Relaxed structures: R-3m KYS2(10-14) on F-43m GaAs(110)

2 cells of KYS2(10-14) on 3 of GaAs(110), with [1-210] along [1-10]; the film is strained by −0.8% and −1.8% in the plane and +0.8% along its normal. The learned potential PET-MAD placed the film on the substrate, for up to three pairs of terminations. DFT then relaxed up to 6 Å on each side of the interface, with the rest of the substrate held and the rest of the film rigid, and the same atoms of each slab alone.

The interface (36 As, 36 Ga, 14 K, 28 S and 14 Y atoms), relaxed in r2SCAN+rVV10:
128
Lattice="3.9949 0 0 0 16.9491 0 0 0 57.6" pbc="T T F"
As 3.987 1.229 7.275
As 3.987 6.878 7.275
As 3.987 12.528 7.275
Ga 1.99 2.421 7.944
Ga 1.99 8.071 7.944
Ga 1.99 13.72 7.944
Ga 3.994 0.015 9.429
Ga 3.994 5.665 9.429
Ga 3.994 11.314 9.429
As 1.995 4.246 9.528
As 1.995 9.896 9.528
As 1.995 15.546 9.528
As 3.994 1.387 11.494
Ga 1.997 2.811 11.526
As 3.994 7.037 11.494
Ga 1.997 8.46 11.526
As 3.994 12.687 11.494
Ga 1.997 14.11 11.526
Ga 0 0 13.508
As 1.998 4.237 13.508
Ga 0 5.65 13.508
As 1.998 9.887 13.508
Ga 0 11.299 13.508
As 1.998 15.537 13.508
As 0 1.412 15.505
Ga 1.998 2.825 15.505
As 0 7.062 15.505
Ga 1.998 8.475 15.505
As 0 12.712 15.505
Ga 1.998 14.124 15.505
Ga 0 0 17.503
As 1.998 4.237 17.503
Ga 0 5.65 17.503
As 1.998 9.887 17.503
Ga 0 11.299 17.503
As 1.998 15.537 17.503
As 0 1.412 19.5
Ga 1.998 2.825 19.5
As 0 7.062 19.5
Ga 1.998 8.475 19.5
As 0 12.712 19.5
Ga 1.998 14.124 19.5
Ga 0 0 21.498
As 1.998 4.237 21.498
Ga 0 5.65 21.498
As 1.998 9.887 21.498
Ga 0 11.299 21.498
As 1.998 15.537 21.498
As 0 1.412 23.495
Ga 1.998 2.825 23.495
As 0 7.062 23.495
Ga 1.998 8.475 23.495
As 0 12.712 23.495
Ga 1.998 14.124 23.495
As 1.999 4.221 25.443
Ga 0.001 5.583 25.386
As 1.998 9.984 25.443
Ga 0.001 16.911 25.514
Ga 0 11.4 25.607
As 1.998 15.465 25.57
As 0.002 7.096 27.264
Ga 1.999 8.449 27.288
Ga 1.998 2.849 27.449
As 0.001 1.472 27.454
Ga 1.999 14.145 27.701
As 0.002 12.657 27.812
Ga 0 5.396 28.91
Ga 0.001 0.144 29.488
As 1.997 4.205 29.48
As 1.999 9.39 29.469
Ga 0.001 10.728 29.574
As 1.998 15.663 29.634
S 0 1.525 31.489
K 1.998 12.995 31.746
S 0.001 10.666 32.085
Y 1.998 8.709 32.361
Y 1.998 16.788 32.351
K 2.001 4.261 32.5
S 0.001 6.85 32.536
S 0 15.032 32.772
S 1.998 0.289 35.061
S 1.998 8.763 35.101
K 0.001 11.203 35.244
Y 0.001 6.895 35.319
K 0.001 2.596 35.403
Y 0 15.31 35.394
S 1.998 5.005 35.531
S 1.998 13.486 35.605
S 0.001 6.918 38.117
S 0.001 15.392 38.117
K 1.998 0.814 38.312
Y 1.997 5.051 38.312
K 1.998 9.289 38.312
Y 1.997 13.526 38.312
S 3.994 3.183 38.509
S 3.994 11.658 38.509
S 1.998 5.073 41.078
S 1.998 13.548 41.078
Y 0 3.207 41.272
K 0 7.444 41.272
Y 0 11.682 41.272
K 0 15.919 41.272
S 1.997 1.339 41.469
S 1.997 9.814 41.469
S 0.001 3.229 44.038
S 0.001 11.704 44.038
Y 1.997 1.363 44.232
K 1.998 5.6 44.232
Y 1.997 9.838 44.232
K 1.998 14.075 44.232
S 3.994 7.97 44.429
S 3.994 16.444 44.429
S 1.998 1.38 47.011
S 1.998 9.855 47.011
K 0.002 3.719 47.204
Y 0 8.017 47.202
K 0.002 12.193 47.204
Y 0 16.491 47.202
S 1.997 6.112 47.286
S 1.997 14.587 47.286
Y 1.997 6.009 49.933
Y 1.997 14.483 49.933
S 0.002 7.918 49.957
S 0.002 16.392 49.957
K 2.002 1.859 50.338
S 0.001 4.279 50.331
K 2.002 10.334 50.338
S 0.001 12.753 50.331

The strained slab of R-3m KYS2(10-14) alone (14 K, 28 S and 14 Y atoms), relaxed in r2SCAN+rVV10:
56
Lattice="3.9949 0 0 0 16.9491 0 0 0 32" pbc="T T F"
S 0.001 2.125 6.94
K 2 4.554 6.939
S 0.001 10.6 6.94
K 2 13.028 6.932
Y 1.998 0.393 7.345
S 0.001 6.968 7.318
Y 1.998 8.868 7.345
S 0.001 15.442 7.317
S 1.998 0.298 9.984
S 1.998 8.773 9.985
K 0.001 2.693 10.077
Y 0 6.871 10.078
K 0.001 11.167 10.079
Y 0 15.345 10.078
S 1.998 5.034 10.261
S 1.998 13.508 10.261
S 0 6.92 12.848
S 0 15.395 12.848
K 1.997 0.816 13.043
Y 1.997 5.054 13.042
K 1.997 9.291 13.043
Y 1.997 13.528 13.042
S 3.994 3.186 13.24
S 3.994 11.661 13.24
S 1.998 5.076 15.808
S 1.998 13.55 15.808
Y 3.994 3.21 16.003
K 0 7.447 16.003
Y 3.994 11.684 16.003
K 0 15.921 16.003
S 1.996 1.342 16.2
S 1.996 9.816 16.2
S 0 3.232 18.768
S 0 11.706 18.768
Y 1.997 1.365 18.963
K 1.997 5.603 18.963
Y 1.997 9.84 18.963
K 1.997 14.077 18.963
S 3.994 7.972 19.16
S 3.994 16.447 19.16
S 1.998 1.383 21.741
S 1.998 9.857 21.741
K 0.002 3.721 21.935
Y 3.994 8.019 21.933
K 0.002 12.195 21.935
Y 3.994 16.494 21.933
S 1.996 6.115 22.017
S 1.996 14.589 22.017
Y 1.996 6.011 24.664
S 0.002 7.92 24.688
Y 1.996 14.486 24.664
S 0.002 16.395 24.688
K 2.002 1.862 25.069
S 0.001 4.281 25.062
K 2.002 10.336 25.069
S 0.001 12.755 25.062
